Relaxed structures: amorphous Si77Sr23 oxide

A learned potential made each cell by melting and quenching, and DFT then relaxed it at 0 K.

A cell of the glass, with its volume free (O64Si28Sr8), relaxed in r2SCAN+rVV10:
100
Lattice="11.3374 0 0 0 11.3374 0 0 0 11.3374" pbc="T T T"
O 5.997 0.711 0.099
Si 10.75 3.805 0.302
O 6.758 6.269 0.3
Si 10.938 8.877 0.25
Si 1.871 5.344 0.418
O 1.15 8.83 0.432
O 5.236 4.218 0.485
Si 4.569 0.963 0.626
O 2.694 3.959 0.809
Si 6.321 7.721 0.889
O 7.703 8.441 1.333
O 10.724 0.572 1.394
Si 9.113 0.803 1.458
Si 4.148 3.754 1.54
O 3.938 11.038 1.537
Sr 1.521 1.571 1.556
O 10.214 8.837 1.749
O 4.277 2.164 1.758
O 11.012 3.897 1.891
O 1.414 5.867 1.882
O 8.385 10.802 2.035
O 8.594 2.113 2.22
O 5.42 7.463 2.236
Si 8.763 9.231 2.26
O 4.269 4.527 2.945
Si 0.559 4.868 2.889
Si 3.897 10.905 3.161
O 1.571 3.617 3.444
O 3.919 9.327 3.482
O 2.407 0.141 3.564
Si 4.803 8.001 3.618
Si 8.351 2.5 3.759
O 7.596 3.918 3.823
O 8.488 8.892 3.817
O 5.039 0.356 3.97
O 11.22 5.588 4.085
O 3.855 6.834 4.211
O 7.813 6.417 4.339
O 7.476 1.335 4.436
O 9.838 2.597 4.439
Si 4.212 5.266 4.377
O 5.994 8.337 4.688
Si 7.574 7.964 4.756
Si 2.022 3.457 4.999
Si 7.269 4.999 4.987
Si 2.04 0.551 5.125
Si 5.993 1.11 5.093
O 0.41 0.873 5.201
O 5.626 5.176 5.155
O 2.709 2.034 5.258
O 3.069 4.63 5.352
Si 10.87 2.197 5.584
O 5.441 2.398 5.798
O 0.621 3.431 5.904
Sr 10.214 6.28 6.027
O 2.463 10.79 6.165
O 6.267 11.255 6.202
O 8.09 8.089 6.278
O 7.871 4.732 6.42
O 10.649 8.835 6.541
O 10.108 1.92 6.944
Si 9.189 8.973 7.135
O 8.677 10.512 7.155
Sr 5.522 3.958 7.517
Sr 4.281 9.674 7.469
Si 7.23 11.194 7.517
Sr 0.555 10.621 7.737
O 7.759 1.332 8.078
Si 9.302 1.8 8.345
O 11.004 6.29 8.349
O 3.001 4.988 8.395
Sr 0.894 3.934 8.548
O 1.869 1.749 8.605
O 9.152 8.345 8.636
O 6.381 10.36 8.556
O 3.516 7.721 8.738
O 9.301 3.337 8.894
O 10.28 0.794 9.145
O 2.806 10.643 9.127
Si 3.515 6.22 9.263
Si 9.934 7.032 9.288
O 8.697 5.95 9.396
O 5.084 5.758 9.612
Si 2.299 0.721 9.737
O 6.986 4.132 9.939
Si 8.58 4.429 9.86
O 1.007 0.324 10.697
Sr 7.42 10.306 10.68
Si 10.649 0.573 10.841
Si 6.004 5.148 10.777
O 2.791 6.28 10.82
O 10.378 7.554 10.754
O 10.298 10.186 10.79
O 3.372 1.278 10.879
O 0.547 4.821 10.943
Sr 3.228 9.008 10.926
O 11.122 2.387 11.015
O 8.933 0.952 11.191
O 5.599 8.659 11.192
O 9.261 4.3 11.318

A cell of the glass, with its volume free (O64Si28Sr8), relaxed in r2SCAN+rVV10:
100
Lattice="11.5661 0 0 0 11.5661 0 0 0 11.5661" pbc="T T T"
O 5.758 11.299 0.006
Si 3.104 2.628 0.119
O 1.142 6.385 0.236
O 1.429 11.024 0.222
Si 8.134 7.208 0.625
O 8.905 1.077 0.82
Si 10.157 2.11 0.838
O 4.426 3.073 0.865
O 6.609 7.707 0.864
O 8.295 5.661 1.099
Si 4.994 8.063 1.104
O 2.373 1.698 1.236
Si 1.295 0.47 1.403
Si 10.529 9.004 1.391
O 11.403 1.345 1.543
O 9.233 8.036 1.464
Si 5.824 10.818 1.514
Si 8.647 11.174 1.638
O 9.759 3.441 1.655
Sr 5.627 4.928 1.828
Si 0.612 6.576 1.757
O 4.823 9.542 1.843
O 10.8 5.776 1.934
O 4.259 6.959 1.897
O 7.296 10.255 1.9
O 0.255 8.198 1.997
Si 9.429 4.965 2.055
O 10.07 10.391 2.146
O 6.844 2.744 2.285
O 5.565 0.464 2.59
O 1.691 6.087 2.785
O 1.538 11.438 2.89
O 8.309 0.548 3.091
Si 6.891 1.394 3.115
Sr 3.541 2.323 3.38
O 8.748 5.1 3.521
Sr 2.84 9.385 3.537
O 3.863 4.685 3.572
Si 2.784 5.799 3.999
Sr 11.313 0.753 4.159
O 1.257 2.615 4.264
O 3.145 7.246 4.605
O 6.382 1.569 4.657
O 10.804 4.234 4.764
Si 9.231 4.48 4.942
O 8.443 3.078 5.164
Si 0.784 3.846 5.178
O 1.801 5.09 5.152
O 2.357 10.322 5.749
Si 7.163 2.349 5.829
O 8.761 5.424 6.153
O 5.989 3.26 6.499
O 0.722 0.662 6.704
O 0.601 3.333 6.717
Sr 2.106 7.753 6.736
O 7.783 1.355 6.929
Si 1.697 10.885 7.1
O 0.275 6.446 7.172
Si 0.402 2.021 7.587
O 3.747 2.285 7.683
Si 8.726 5.61 7.753
Si 5.172 3.028 7.885
O 0.904 9.737 7.864
O 8.703 7.223 8.027
O 10.465 1.958 8.174
O 2.751 11.51 8.296
Si 7.222 0.907 8.385
O 7.41 5.007 8.445
O 6.726 11.005 8.444
O 10.042 4.991 8.485
Si 11.41 5.928 8.573
O 4.939 4.405 8.664
Si 2.889 1.482 8.826
O 6.073 2.026 8.812
O 1.382 2.068 8.865
O 3.237 7.981 8.863
O 9.358 9.405 9.268
Si 9.415 7.786 9.353
O 8.347 1.323 9.531
O 1.004 5.213 9.46
Si 6.147 5.195 9.47
O 5.628 6.773 9.456
Si 9.956 1.493 9.625
O 10.898 7.201 9.557
Si 4.116 7.215 9.92
O 10.605 0.034 9.988
Sr 1.654 9.475 10.092
Sr 6.594 9.505 10.096
O 3.47 1.77 10.315
Si 9.875 10.281 10.535
O 3.372 5.923 10.555
O 8.413 7.413 10.607
O 10.371 2.499 10.832
Si 1.884 5.325 10.799
O 6.396 4.62 10.915
O 4.431 8.329 11.131
Sr 6.48 2.177 11.392
O 2.056 3.838 11.39
O 10.909 9.32 11.385
O 8.635 10.45 11.526

A cell of the glass, with its volume free (O65Si28Sr9), relaxed in r2SCAN+rVV10:
102
Lattice="11.3656 0 0 0 11.3656 0 0 0 11.3656" pbc="T T T"
O 7.178 2.251 0.288
Si 6.45 6.449 0.305
Sr 8.928 8.99 0.289
Si 6.63 0.694 0.41
Si 1.115 6.56 0.384
O 7.939 11.158 0.516
O 4.701 3.021 0.646
O 1.184 10.17 0.698
Si 6.201 3.488 0.799
O 2.958 0.83 1.13
O 5.636 0.621 1.74
O 10.816 0.467 1.805
O 6.217 6.609 1.877
O 1.007 6.564 1.995
Si 0.23 10.463 2.016
O 4.633 9.135 2.143
Si 4.143 1.03 2.227
O 6.724 3.904 2.279
O 10.489 9.234 2.253
O 2.169 4.331 2.718
O 8.077 8.246 2.879
O 3.949 2.427 3.049
O 3.463 6.727 2.975
Si 2.059 5.948 3.068
Si 6.895 7.149 3.222
Si 4.221 8.156 3.282
O 1.272 10.352 3.283
O 3.844 11.355 3.468
Sr 9.53 1.399 3.637
Si 7.503 4.254 3.643
Si 9.504 8.891 3.604
Sr 6.394 10.382 3.74
Si 2.764 3.2 3.786
O 9.018 3.795 3.757
O 7.562 5.892 3.968
O 5.661 7.78 4.086
Si 2.665 10.47 4.104
O 6.982 1.231 4.181
O 8.963 10.29 4.171
O 1.622 2.158 4.303
O 3.221 8.959 4.406
O 10.229 7.816 4.525
O 1.568 6.065 4.635
O 6.598 3.744 4.914
O 3.297 4.115 5.017
Si 6.877 2.224 5.403
O 11.045 0.666 5.456
O 2.186 11.171 5.516
Si 1.179 1.144 5.562
Sr 9.487 5.594 5.682
Si 2.499 5.299 5.783
O 8.414 2.08 6.023
Sr 0.629 8.77 6.074
O 6.434 10.406 6.207
O 3.501 6.391 6.401
O 5.787 1.891 6.588
Sr 8.821 11.128 6.563
O 10.654 3.345 6.835
O 1.434 4.727 6.833
O 1.537 2.001 6.926
O 5.484 8.07 6.976
O 9.918 9.18 7.013
Si 9.16 2.756 7.354
Si 0.796 3.35 7.429
O 8.538 6.894 7.449
O 8.356 4.101 7.505
Si 4.526 6.945 7.527
Si 6.13 9.493 7.457
O 3.849 3.525 7.709
Si 4.935 2.264 7.876
Si 8.903 8.356 7.918
O 5.466 5.697 8.073
O 0.82 7.922 8.295
O 7.565 9.266 8.258
O 9.338 1.564 8.402
O 4.162 1.052 8.572
O 5.075 9.989 8.594
Si 4.746 4.424 8.761
O 3.636 7.382 8.82
O 5.783 3.182 9.017
O 0.812 3.567 9.056
O 10.762 5.856 9.157
Sr 8.156 5.365 9.354
Si 11.142 7.468 9.359
O 9.7 8.265 9.395
Si 4.522 11.15 9.543
O 3.793 5.018 9.949
Si 11.192 4.52 9.984
Si 3.787 6.671 10.26
O 3.18 10.714 10.336
O 5.692 0.29 10.521
O 9.917 3.781 10.521
O 1.144 1.126 10.7
Sr 9.928 1.4 10.803
O 5.178 7.087 10.902
O 0.08 7.544 11.007
O 7.792 7.072 11.139
O 0.846 5.025 11.202
Sr 2.523 3.102 11.259
O 6.485 4.846 11.259
O 2.612 6.936 11.303
Si 2.06 11.358 11.343
